Relaxed structures from a DFT study of these cases:
- tricarbonyl(cycloheptatriene)molybdenum adsorbed on a full inhibitor layer of acetic acid (bound by AcOH + NH2* → C2H3O2* + NH3; 4.3 per nm²) on amorphous Si3N4 with 4.3 NH2 and 4.3 NH per nm²
- the reaction [C2H3O2]* + Mo(cht)(CO)3 → [C2H3O2]Mo(cht)(CO)2* + CO (Mo(cht)(CO)3 = tricarbonyl(cycloheptatriene)molybdenum) at a full inhibitor layer of acetic acid (bound by AcOH + NH2* → C2H3O2* + NH3; 4.3 per nm²) on amorphous Si3N4 with 4.3 NH2 and 4.3 NH per nm²
- tricarbonyl(cycloheptatriene)molybdenum adsorbed on a full inhibitor layer of acetic acid (bound by AcOH + NH2* → C2H3O2* + NH3; 4.3 per nm²), less one molecule per cell, on amorphous Si3N4 with 4.3 NH2 and 4.3 NH per nm²
- the reaction [C2H3O2]* + Mo(cht)(CO)3 → [C2H3O2]Mo(cht)(CO)2* + CO (Mo(cht)(CO)3 = tricarbonyl(cycloheptatriene)molybdenum) at a full inhibitor layer of acetic acid (bound by AcOH + NH2* → C2H3O2* + NH3; 4.3 per nm²), less one molecule per cell, on amorphous Si3N4 with 4.3 NH2 and 4.3 NH per nm²
- the reaction Mo(cht)(CO)3 → Mo(cht)(CO)2* + CO (Mo(cht)(CO)3 = tricarbonyl(cycloheptatriene)molybdenum) at a full inhibitor layer of acetic acid (bound by AcOH + NH2* → C2H3O2* + NH3; 4.3 per nm²), less one molecule per cell, on amorphous Si3N4 with 4.3 NH2 and 4.3 NH per nm²

They can include metastable forms and reference structures, such as a clean host or a free molecule. Learned potentials proposed many of the starting structures, and made any amorphous part.

A slab (C20H41MoN41O13Si31), relaxed in r2SCAN+rVV10 with the first 39 atoms held:
147
Lattice="10.7284 0 0 0.5929 10.8538 0 0 0 30" pbc="T T F"
H 2.188 4.547 6
H 5.754 2.33 6.18
H 10.494 4.261 6.169
H 3.997 7.335 6.398
H 6.981 8.052 6.417
H 3.483 2.948 6.589
H 6.258 10.457 6.727
H 5.228 4.859 6.786
Si 1.007 4.577 6.898
H 1.956 8.568 7.009
H 10.335 1.802 7.178
N 3.734 6.919 7.282
Si 5.192 1.868 7.478
N 3.711 2.662 7.536
N 8.811 6.255 7.483
H 2.967 10.382 7.474
N 5.474 0.144 7.553
H 8.732 0.884 7.606
H 11.187 8.916 7.608
N 0.959 6.191 7.706
Si 7.428 7.49 7.714
N 8.138 0.096 7.828
Si 4.791 5.75 7.882
Si 2.231 7.385 7.867
N 10.335 8.554 8.019
N 1.193 3.546 8.275
Si 10.277 6.88 8.401
N 3.258 10.443 8.433
Si 10.619 2.415 8.501
N 6.178 6.616 8.522
Si 6.697 0.455 8.707
N 6.376 2.136 8.839
Si 2.889 3.427 8.774
Si 9.291 9.658 8.783
Si 8.696 4.95 8.914
N 7.897 8.588 8.904
N 9.094 3.269 8.985
N 3.942 4.813 9.137
N 2.371 7.853 9.543
Si 2.262 0.793 9.617
N 0.54 1.148 9.577
Si 3.482 9.259 9.633
Si 7.489 3.038 9.841
N 9.795 5.963 9.793
N 7.272 4.747 9.886
N 3.081 2.264 9.988
N 4.977 8.626 9.998
Si 6.628 8.924 10.025
Si 6.418 6.202 10.214
N 7.106 10.53 10.34
N 9.648 10.522 10.307
Si 3.934 5.084 10.832
N 3.416 10.555 10.807
Si 10.521 0.266 10.903
Si 1.975 7.061 11.1
N 7.022 7.603 11.098
N 5.011 6.286 11.24
N 2.3 5.329 11.271
N 7.765 2.502 11.481
Si 10.03 5.747 11.458
Si 8.43 10.298 11.5
Si 3.665 2.453 11.601
N 4.665 3.792 11.636
Si 4.721 7.945 11.628
N 0.966 9.685 11.612
N 0.393 7.042 11.748
N 10.505 4.103 11.824
N 4.746 1.256 12.143
N 3.045 7.996 12.13
N 10.463 1.357 12.295
Si 9.416 2.757 12.271
Si 1.438 4.229 12.329
N 8.992 8.834 12.336
Si 4.373 10.711 12.259
Si 10.663 8.557 12.423
Si 6.433 1.705 12.506
N 2.214 2.694 12.548
N 8.724 6.022 12.532
Si 7.946 7.508 12.507
H 4.9 4.101 12.578
N 5.228 9.281 12.618
Si 2.152 9.362 12.832
N 7.294 0.287 12.854
Si 1.282 1.391 13.216
H 8.519 5.356 13.268
H 5.929 9.312 13.341
N 2.928 10.845 13.299
H 7.762 0.212 13.75
O 9.03 3.2 13.827
O 6.243 2.649 13.882
O 1.33 4.916 13.874
O 7.071 7.725 13.91
N 0.886 8.788 13.869
O 3.55 5.101 14.136
C 2.429 5.195 14.593
H 0.985 8.086 14.588
O 0.837 1.828 14.742
C 6.494 6.837 14.762
O 6.881 5.699 14.855
H 4.485 7.425 14.859
O 5.259 0.943 14.984
C 5.596 2.104 14.958
C 8.88 2.62 15.033
O 8.628 1.448 15.183
H 8.893 9.084 15.337
C 5.361 7.447 15.516
H 5.055 4.043 15.661
H 9.133 6.764 15.686
H 5.569 8.486 15.765
H 2.87 0.23 15.894
H 1.856 10.362 15.909
C 1.291 1.642 16.012
H 10.036 4.065 16.025
H 8.296 4.398 16.012
C 2.112 5.596 15.994
H 1.321 6.345 16.012
C 5.373 3.082 16.06
C 9.048 3.615 16.129
C 1.873 0.305 16.337
C 9.4 8.792 16.25
H 5.152 6.861 16.406
H 1.725 4.715 16.515
H 3.001 5.959 16.502
C 9.546 7.409 16.456
H 6.317 3.253 16.581
O 1.178 2.539 16.807
H 4.653 2.673 16.765
H 9.278 10.814 16.897
H 8.963 3.133 17.1
C 9.718 9.858 17.155
H 1.951 0.212 17.417
C 10.038 6.742 17.63
H 9.798 5.687 17.693
O 5.835 9.989 17.932
H 1.471 8.622 17.983
C 6.813 9.389 18.072
Mo 8.422 8.274 18.325
C 7.152 6.779 18.443
C 10.399 9.756 18.351
O 6.386 5.912 18.479
C 10.643 7.323 18.727
C 0.634 8.648 18.694
H 10.414 10.641 18.976
H 10.813 6.681 19.583
H 1.062 8.842 19.677
C 8.282 8.565 20.284
O 8.258 8.736 21.421

A slab (C20H41MoN41O13Si31), relaxed in r2SCAN+rVV10 with the first 39 atoms held:
147
Lattice="10.7284 0 0 0.5929 10.8538 0 0 0 30" pbc="T T F"
H 2.188 4.547 6
H 5.754 2.33 6.18
H 10.494 4.261 6.169
H 3.997 7.335 6.398
H 6.981 8.052 6.417
H 3.483 2.948 6.589
H 6.258 10.457 6.727
H 5.228 4.859 6.786
Si 1.007 4.577 6.898
H 1.956 8.568 7.009
H 10.335 1.802 7.178
N 3.734 6.919 7.282
Si 5.192 1.868 7.478
N 3.711 2.662 7.536
N 8.811 6.255 7.483
H 2.967 10.382 7.474
N 5.474 0.144 7.553
H 8.732 0.884 7.606
H 11.187 8.916 7.608
N 0.959 6.191 7.706
Si 7.428 7.49 7.714
N 8.138 0.096 7.828
Si 4.791 5.75 7.882
Si 2.231 7.385 7.867
N 10.335 8.554 8.019
N 1.193 3.546 8.275
Si 10.277 6.88 8.401
N 3.258 10.443 8.433
Si 10.619 2.415 8.501
N 6.178 6.616 8.522
Si 6.697 0.455 8.707
N 6.376 2.136 8.839
Si 2.889 3.427 8.774
Si 9.291 9.658 8.783
Si 8.696 4.95 8.914
N 7.897 8.588 8.904
N 9.094 3.269 8.985
N 3.942 4.813 9.137
N 2.371 7.853 9.543
Si 2.259 0.793 9.618
N 0.535 1.145 9.58
Si 3.486 9.258 9.633
Si 7.495 3.037 9.838
N 9.794 5.964 9.789
N 7.269 4.743 9.878
N 3.079 2.264 9.991
N 4.978 8.624 10.013
Si 6.633 8.916 10.032
Si 6.42 6.199 10.213
N 7.101 10.528 10.344
N 9.641 10.51 10.318
Si 3.933 5.089 10.83
N 3.42 10.556 10.804
Si 10.513 0.264 10.909
Si 1.969 7.064 11.101
N 7.05 7.586 11.082
N 5.013 6.287 11.24
N 2.3 5.333 11.274
Si 10.03 5.748 11.449
N 7.776 2.507 11.478
Si 8.417 10.296 11.515
Si 3.661 2.456 11.607
N 4.657 3.796 11.637
Si 4.708 7.939 11.64
N 0.961 9.688 11.627
N 0.385 7.048 11.744
N 10.51 4.103 11.806
N 3.036 7.992 12.139
N 4.745 1.265 12.165
N 10.46 1.358 12.3
Si 9.421 2.77 12.279
Si 1.435 4.23 12.324
Si 4.38 10.71 12.252
Si 10.651 8.559 12.433
N 8.975 8.836 12.371
Si 6.438 1.722 12.494
N 8.71 5.994 12.513
Si 7.941 7.488 12.505
N 2.211 2.697 12.553
H 4.897 4.104 12.577
N 5.25 9.283 12.601
Si 2.147 9.358 12.844
N 7.284 0.3 12.864
Si 1.28 1.386 13.209
N 2.939 10.838 13.298
H 8.752 5.473 13.383
H 5.815 9.247 13.435
H 7.802 0.276 13.737
O 6.288 2.733 13.828
O 6.934 7.564 13.841
O 9.1 3.207 13.855
O 1.284 4.952 13.85
N 0.879 8.779 13.88
O 3.486 5.161 14.188
C 2.343 5.329 14.569
H 0.982 8.055 14.577
O 0.875 1.739 14.766
C 5.726 2.274 14.98
C 8.986 2.577 15.048
C 6.999 6.912 15.02
O 5.359 1.128 15.108
O 8.621 1.431 15.153
H 4.976 6.389 15.251
O 7.984 6.307 15.372
H 9.82 9.906 15.527
H 4.747 3.963 15.739
C 1.77 1.853 15.806
C 5.715 7.007 15.772
H 5.349 8.035 15.765
H 7.536 10.413 15.831
H 3.095 0.236 15.88
C 1.991 5.989 15.866
C 5.602 3.339 16.013
H 6.487 3.975 16.024
H 0.92 6.158 15.962
H 2.543 6.927 15.953
H 10.424 3.65 16.145
H 8.855 4.433 16.081
O 2.139 2.938 16.163
C 9.347 3.467 16.186
H 2.022 10.652 16.294
C 2.198 0.559 16.414
C 9.325 9.408 16.352
C 7.966 9.704 16.529
H 2.317 5.333 16.674
H 5.843 6.654 16.791
H 5.428 2.895 16.989
H 0.512 8.79 17.041
H 9.092 2.993 17.128
C 10.178 8.651 17.221
H 2.442 0.72 17.461
C 7.118 9.324 17.623
H 6.199 9.898 17.696
H 8.188 6.617 17.819
C 9.818 7.926 18.34
C 10.014 0.62 18.496
O 0.127 1.416 18.494
Mo 9.062 10.261 18.531
C 8.444 7.354 18.591
C 7.413 8.456 18.657
C 7.503 1.099 18.787
O 6.996 2.131 18.919
H 10.628 7.559 18.961
H 8.455 6.83 19.547
H 6.705 8.423 19.477
C 9.276 10.058 20.494
O 9.386 9.879 21.625

A slab (C20H41MoN41O13Si31), relaxed in r2SCAN+rVV10 with the first 39 atoms held:
147
Lattice="10.7284 0 0 0.5929 10.8538 0 0 0 30" pbc="T T F"
H 2.188 4.547 6
H 5.754 2.33 6.18
H 10.494 4.261 6.169
H 3.997 7.335 6.398
H 6.981 8.052 6.417
H 3.483 2.948 6.589
H 6.258 10.457 6.727
H 5.228 4.859 6.786
Si 1.007 4.577 6.898
H 1.956 8.568 7.009
H 10.335 1.802 7.178
N 3.734 6.919 7.282
Si 5.192 1.868 7.478
N 3.711 2.662 7.536
N 8.811 6.255 7.483
H 2.967 10.382 7.474
N 5.474 0.144 7.553
H 8.732 0.884 7.606
H 11.187 8.916 7.608
N 0.959 6.191 7.706
Si 7.428 7.49 7.714
N 8.138 0.096 7.828
Si 4.791 5.75 7.882
Si 2.231 7.385 7.867
N 10.335 8.554 8.019
N 1.193 3.546 8.275
Si 10.277 6.88 8.401
N 3.258 10.443 8.433
Si 10.619 2.415 8.501
N 6.178 6.616 8.522
Si 6.697 0.455 8.707
N 6.376 2.136 8.839
Si 2.889 3.427 8.774
Si 9.291 9.658 8.783
Si 8.696 4.95 8.914
N 7.897 8.588 8.904
N 9.094 3.269 8.985
N 3.942 4.813 9.137
N 2.371 7.853 9.543
Si 2.259 0.793 9.618
N 0.535 1.145 9.579
Si 3.487 9.258 9.633
Si 7.494 3.037 9.838
N 9.794 5.964 9.789
N 7.269 4.743 9.878
N 3.079 2.264 9.991
N 4.978 8.624 10.013
Si 6.633 8.916 10.033
Si 6.42 6.199 10.213
N 7.101 10.528 10.344
N 9.641 10.51 10.318
Si 3.933 5.09 10.83
N 3.421 10.556 10.804
Si 10.513 0.264 10.908
Si 1.969 7.065 11.101
N 7.051 7.586 11.082
N 5.013 6.287 11.24
N 2.3 5.334 11.274
Si 10.03 5.748 11.449
N 7.776 2.506 11.478
Si 8.417 10.296 11.515
Si 3.661 2.456 11.607
N 4.657 3.796 11.637
Si 4.707 7.939 11.64
N 0.96 9.688 11.627
N 0.385 7.049 11.744
N 10.509 4.103 11.803
N 3.036 7.992 12.139
N 4.745 1.265 12.165
N 10.46 1.359 12.3
Si 9.421 2.771 12.278
Si 1.434 4.229 12.323
Si 4.38 10.71 12.252
Si 10.651 8.559 12.433
N 8.975 8.836 12.37
Si 6.439 1.722 12.495
N 8.711 5.994 12.515
Si 7.941 7.488 12.506
N 2.211 2.697 12.554
H 4.9 4.103 12.576
N 5.251 9.283 12.6
Si 2.148 9.359 12.844
N 7.284 0.3 12.864
Si 1.279 1.386 13.209
N 2.939 10.838 13.297
H 8.751 5.471 13.383
H 5.816 9.247 13.434
H 7.805 0.277 13.736
O 6.288 2.734 13.827
O 1.277 4.949 13.85
O 6.935 7.567 13.841
O 9.102 3.211 13.853
N 0.88 8.78 13.88
O 3.477 5.174 14.189
C 2.333 5.333 14.57
H 0.985 8.056 14.577
O 0.875 1.734 14.767
C 5.72 2.279 14.979
C 8.988 2.58 15.045
C 6.989 6.914 15.021
O 5.354 1.133 15.11
O 8.621 1.434 15.149
H 4.959 6.411 15.24
O 7.966 6.301 15.38
H 9.802 9.872 15.548
H 4.778 4.01 15.693
C 1.77 1.843 15.807
C 5.702 7.023 15.765
H 5.345 8.054 15.756
H 7.524 10.417 15.834
H 3.073 0.209 15.875
C 1.972 5.984 15.87
H 0.904 6.177 15.947
C 5.591 3.349 16.006
H 2.547 6.905 15.985
H 10.431 3.642 16.146
H 6.502 3.946 16.056
H 8.867 4.438 16.078
O 2.147 2.926 16.163
C 9.352 3.468 16.184
H 1.999 10.649 16.309
C 2.186 0.546 16.418
C 9.294 9.388 16.375
C 7.938 9.706 16.539
H 2.264 5.305 16.672
H 5.819 6.668 16.786
H 5.357 2.914 16.972
H 9.091 2.996 17.126
H 11.196 8.748 17.082
C 10.13 8.626 17.256
H 2.443 0.709 17.461
C 7.078 9.35 17.631
H 6.168 9.939 17.693
H 8.107 6.628 17.864
C 9.752 7.919 18.38
C 9.994 0.608 18.505
O 0.111 1.401 18.503
Mo 9.03 10.267 18.541
C 8.368 7.37 18.629
C 7.352 8.487 18.676
C 7.495 1.12 18.784
O 7.009 2.164 18.902
H 10.551 7.549 19.011
H 6.639 8.474 19.491
H 8.366 6.86 19.591
C 9.234 10.079 20.505
O 9.338 9.908 21.638

A slab (C10H33N41O10Si31), relaxed in r2SCAN+rVV10 with the first 39 atoms held:
125
Lattice="10.7284 0 0 0.5929 10.8538 0 0 0 25" pbc="T T F"
H 2.188 4.547 6
H 5.754 2.33 6.18
H 10.494 4.261 6.169
H 3.997 7.335 6.398
H 6.981 8.052 6.418
H 3.483 2.948 6.589
H 6.258 10.457 6.727
H 5.228 4.859 6.786
Si 1.007 4.577 6.898
H 1.956 8.568 7.009
H 10.335 1.802 7.179
N 3.734 6.919 7.282
Si 5.192 1.868 7.478
N 3.711 2.662 7.536
N 8.811 6.255 7.483
H 2.967 10.382 7.474
N 5.474 0.144 7.553
H 8.732 0.884 7.606
H 11.187 8.916 7.608
N 0.959 6.191 7.706
Si 7.428 7.49 7.714
N 8.138 0.096 7.828
Si 4.791 5.75 7.882
Si 2.231 7.385 7.867
N 10.335 8.554 8.019
N 1.193 3.546 8.275
Si 10.277 6.88 8.401
N 3.258 10.443 8.433
Si 10.619 2.415 8.501
N 6.178 6.616 8.522
Si 6.697 0.455 8.707
N 6.376 2.136 8.839
Si 2.889 3.427 8.774
Si 9.291 9.658 8.783
Si 8.696 4.95 8.914
N 7.897 8.588 8.904
N 9.094 3.269 8.985
N 3.942 4.813 9.137
N 2.371 7.853 9.543
Si 2.26 0.793 9.617
N 0.537 1.144 9.575
Si 3.485 9.259 9.635
Si 7.494 3.037 9.839
N 9.795 5.962 9.79
N 7.269 4.744 9.88
N 3.079 2.264 9.989
N 4.978 8.627 10.012
Si 6.632 8.919 10.031
Si 6.418 6.199 10.213
N 7.102 10.53 10.343
N 9.642 10.513 10.315
Si 3.932 5.09 10.829
N 3.417 10.558 10.808
Si 10.516 0.262 10.903
Si 1.969 7.066 11.102
N 7.042 7.59 11.086
N 5.011 6.288 11.239
N 2.299 5.334 11.271
N 7.775 2.504 11.479
Si 10.031 5.747 11.452
Si 8.419 10.298 11.513
Si 3.668 2.455 11.601
N 4.66 3.797 11.634
Si 4.71 7.941 11.638
N 0.965 9.686 11.618
N 0.386 7.047 11.747
N 10.509 4.103 11.82
N 3.037 7.995 12.138
N 4.75 1.264 12.157
N 10.468 1.359 12.291
Si 9.42 2.762 12.281
Si 1.439 4.231 12.324
Si 4.382 10.711 12.255
Si 10.653 8.562 12.431
N 8.978 8.834 12.357
Si 6.442 1.717 12.5
N 2.22 2.7 12.549
N 8.709 5.995 12.513
Si 7.945 7.49 12.502
H 4.903 4.104 12.573
N 5.247 9.282 12.606
Si 2.147 9.362 12.843
N 7.289 0.298 12.864
Si 1.285 1.391 13.197
N 2.939 10.842 13.304
H 8.719 5.465 13.379
H 5.833 9.255 13.426
H 7.767 0.232 13.758
O 6.281 2.723 13.835
O 9.085 3.167 13.862
O 1.307 4.948 13.856
O 6.979 7.597 13.867
N 0.877 8.791 13.876
O 3.508 5.232 14.174
C 2.362 5.356 14.562
H 0.972 8.095 14.6
O 0.86 1.766 14.744
C 5.668 2.271 14.967
C 6.978 6.899 15.022
O 5.271 1.137 15.084
C 9.005 2.525 15.051
O 8.631 1.385 15.172
O 7.847 6.116 15.318
H 4.895 6.84 15.307
H 4.815 4.079 15.628
C 1.677 1.837 15.837
C 5.772 7.212 15.846
C 2 5.989 15.872
C 5.54 3.345 15.993
H 10.417 3.782 16.002
H 0.927 6.138 15.971
H 2.533 6.936 15.976
H 5.667 8.292 15.961
H 3.253 10.852 15.959
H 6.489 3.866 16.119
O 2.135 2.891 16.193
C 9.406 3.415 16.181
H 8.755 4.289 16.211
C 1.886 0.528 16.521
H 1.571 10.781 16.485
H 2.34 5.324 16.666
H 5.841 6.727 16.815
H 5.189 2.921 16.929
H 9.358 2.865 17.118
H 2.228 0.689 17.54

A slab (C10H33N41O10Si31), relaxed in r2SCAN+rVV10 with the first 39 atoms held:
125
Lattice="10.7284 0 0 0.5929 10.8538 0 0 0 25" pbc="T T F"
H 2.188 4.547 6
H 5.754 2.33 6.18
H 10.494 4.261 6.169
H 3.997 7.335 6.398
H 6.981 8.052 6.418
H 3.483 2.948 6.589
H 6.258 10.457 6.727
H 5.228 4.859 6.786
Si 1.007 4.577 6.898
H 1.956 8.568 7.009
H 10.335 1.802 7.179
N 3.734 6.919 7.282
Si 5.192 1.868 7.478
N 3.711 2.662 7.536
N 8.811 6.255 7.483
H 2.967 10.382 7.474
N 5.474 0.144 7.553
H 8.732 0.884 7.606
H 11.187 8.916 7.608
N 0.959 6.191 7.706
Si 7.428 7.49 7.714
N 8.138 0.096 7.828
Si 4.791 5.75 7.882
Si 2.231 7.385 7.867
N 10.335 8.554 8.019
N 1.193 3.546 8.275
Si 10.277 6.88 8.401
N 3.258 10.443 8.433
Si 10.619 2.415 8.501
N 6.178 6.616 8.522
Si 6.697 0.455 8.707
N 6.376 2.136 8.839
Si 2.889 3.427 8.774
Si 9.291 9.658 8.783
Si 8.696 4.95 8.914
N 7.897 8.588 8.904
N 9.094 3.269 8.985
N 3.942 4.813 9.137
N 2.371 7.853 9.543
Si 2.261 0.793 9.617
N 0.537 1.145 9.576
Si 3.484 9.259 9.635
Si 7.493 3.037 9.839
N 9.796 5.962 9.79
N 7.269 4.744 9.879
N 3.081 2.264 9.989
N 4.978 8.627 10.014
Si 6.633 8.919 10.031
Si 6.418 6.199 10.214
N 7.104 10.529 10.342
N 9.642 10.513 10.316
Si 3.932 5.09 10.83
N 3.42 10.558 10.807
Si 10.516 0.263 10.904
Si 1.969 7.067 11.103
N 7.041 7.59 11.086
N 5.01 6.288 11.239
N 2.3 5.335 11.274
N 7.776 2.505 11.48
Si 10.031 5.747 11.452
Si 8.419 10.298 11.513
Si 3.667 2.456 11.602
N 4.66 3.798 11.634
Si 4.709 7.941 11.639
N 0.964 9.687 11.62
N 0.386 7.049 11.746
N 10.51 4.104 11.823
N 3.036 7.996 12.139
N 4.749 1.264 12.156
N 10.467 1.359 12.291
Si 9.42 2.763 12.282
Si 1.441 4.232 12.327
Si 4.382 10.711 12.255
Si 10.652 8.562 12.431
N 8.977 8.835 12.357
Si 6.441 1.716 12.498
N 8.708 5.995 12.511
Si 7.944 7.49 12.502
N 2.219 2.7 12.55
H 4.901 4.104 12.574
N 5.248 9.282 12.605
Si 2.146 9.363 12.845
N 7.287 0.297 12.863
Si 1.285 1.391 13.198
N 2.938 10.843 13.303
H 8.728 5.471 13.381
H 5.818 9.249 13.436
H 7.768 0.236 13.756
O 6.284 2.722 13.834
O 9.085 3.169 13.862
O 1.308 4.951 13.858
O 6.974 7.587 13.866
N 0.874 8.791 13.876
O 3.51 5.209 14.187
C 2.364 5.351 14.567
H 0.968 8.093 14.599
O 0.863 1.776 14.744
C 5.68 2.264 14.968
C 9 2.524 15.05
C 7.002 6.904 15.029
O 5.278 1.131 15.081
O 8.632 1.381 15.163
O 7.902 6.158 15.332
H 4.929 6.733 15.331
H 4.73 3.98 15.721
C 1.685 1.846 15.833
C 2.005 6.002 15.869
C 5.785 7.175 15.851
H 5.615 8.25 15.932
H 2.835 0.109 15.991
C 5.561 3.329 16.006
H 10.401 3.781 16.017
H 6.46 3.943 16.04
H 0.932 6.153 15.968
H 2.538 6.949 15.956
O 2.104 2.907 16.215
C 9.389 3.41 16.186
H 8.736 4.282 16.215
H 1.717 10.698 16.346
C 1.957 0.531 16.486
H 2.346 5.349 16.672
H 5.887 6.727 16.835
H 5.347 2.878 16.971
H 9.336 2.856 17.119
H 2.187 0.684 17.538

A slab (C20H41MoN41O13Si31), relaxed in r2SCAN+rVV10 with the first 39 atoms held:
147
Lattice="10.7284 0 0 0.5929 10.8538 0 0 0 30" pbc="T T F"
H 2.188 4.547 6
H 5.754 2.33 6.18
H 10.494 4.261 6.169
H 3.997 7.335 6.398
H 6.981 8.052 6.417
H 3.483 2.948 6.589
H 6.258 10.457 6.727
H 5.228 4.859 6.786
Si 1.007 4.577 6.898
H 1.956 8.568 7.009
H 10.335 1.802 7.178
N 3.734 6.919 7.282
Si 5.192 1.868 7.478
N 3.711 2.662 7.536
N 8.811 6.255 7.483
H 2.967 10.382 7.474
N 5.474 0.144 7.553
H 8.732 0.884 7.606
H 11.187 8.916 7.608
N 0.959 6.191 7.706
Si 7.428 7.49 7.714
N 8.138 0.096 7.828
Si 4.791 5.75 7.882
Si 2.231 7.385 7.867
N 10.335 8.554 8.019
N 1.193 3.546 8.275
Si 10.277 6.88 8.401
N 3.258 10.443 8.433
Si 10.619 2.415 8.501
N 6.178 6.616 8.522
Si 6.697 0.455 8.707
N 6.376 2.136 8.839
Si 2.889 3.427 8.774
Si 9.291 9.658 8.783
Si 8.696 4.95 8.914
N 7.897 8.588 8.904
N 9.094 3.269 8.985
N 3.942 4.813 9.137
N 2.371 7.853 9.543
Si 2.261 0.796 9.617
N 0.536 1.144 9.578
Si 3.478 9.261 9.634
Si 7.492 3.039 9.833
N 9.805 5.952 9.79
N 7.269 4.744 9.882
N 3.081 2.266 9.993
N 4.972 8.635 10.016
Si 6.629 8.918 10.028
Si 6.414 6.199 10.209
N 7.106 10.529 10.34
N 9.647 10.506 10.315
Si 3.927 5.092 10.83
N 3.415 10.561 10.807
Si 10.523 0.251 10.907
Si 1.957 7.071 11.106
N 7.045 7.584 11.064
N 5.006 6.293 11.237
N 2.291 5.336 11.264
N 7.776 2.501 11.473
Si 10.029 5.745 11.46
Si 8.425 10.292 11.506
Si 3.669 2.459 11.609
N 4.662 3.801 11.637
Si 4.693 7.944 11.635
N 0.959 9.67 11.619
N 10.504 4.095 11.833
N 11.102 7.054 11.751
N 4.75 1.264 12.17
N 3.027 7.994 12.15
N 10.476 1.349 12.298
Si 9.427 2.741 12.263
Si 1.442 4.237 12.335
Si 4.378 10.71 12.252
N 8.949 8.83 12.374
Si 6.451 1.717 12.501
N 8.723 6.013 12.525
Si 7.914 7.481 12.496
Si 10.633 8.562 12.45
N 2.221 2.7 12.56
H 4.89 4.116 12.58
N 5.262 9.285 12.593
N 7.369 0.345 12.85
Si 2.133 9.363 12.859
Si 1.29 1.39 13.215
H 8.485 5.346 13.251
N 2.94 10.839 13.305
H 5.71 9.209 13.494
H 7.566 0.02 13.784
O 9.041 3.168 13.845
O 1.328 4.989 13.84
O 6.933 7.573 13.848
O 6.276 2.704 13.855
N 0.849 8.829 13.886
O 3.546 5.138 14.129
C 2.419 5.368 14.524
O 6.988 5.506 14.726
C 6.556 6.632 14.749
H 0.881 8.259 14.718
O 0.852 1.791 14.754
O 5.515 0.956 15.032
C 5.734 2.149 14.963
C 8.997 2.684 15.067
H 7.943 9.394 15.131
H 4.753 7.648 15.22
O 8.768 1.488 15.28
H 9.095 7.364 15.344
H 4.618 3.775 15.696
H 2.524 7.125 15.705
C 5.588 7.177 15.741
C 1.703 2.071 15.811
H 8.736 4.634 15.845
C 2.121 6.114 15.779
H 3.49 0.958 15.905
C 5.434 3.131 16.039
H 1.057 6.163 15.991
C 9.227 3.702 16.121
C 8.4 9.244 16.103
H 2.644 10.822 16.084
O 1.765 3.196 16.229
H 6.285 3.791 16.199
H 10.308 3.879 16.164
C 2.489 0.925 16.344
H 6.091 7.948 16.33
C 9.057 7.96 16.255
H 5.223 6.383 16.386
H 2.632 5.626 16.607
H 6.64 0.02 16.774
Mo 9.494 0.136 16.887
H 5.143 2.613 16.949
H 8.897 3.343 17.092
C 7.979 10.147 17.084
C 0.733 9.707 17.215
H 10 6.401 17.28
O 1.574 8.901 17.325
H 2.58 1.041 17.423
C 9.594 7.405 17.356
C 10.388 1.378 18.023
C 8.605 10.368 18.349
C 9.766 8.07 18.678
C 9.751 9.596 18.718
O 10.838 2.081 18.846
H 7.615 0.277 19.009
O 1.533 4.894 19.035
C 2.342 4.113 19.108
H 10.704 7.713 19.113
H 8.983 7.737 19.373
H 10.249 9.967 19.61
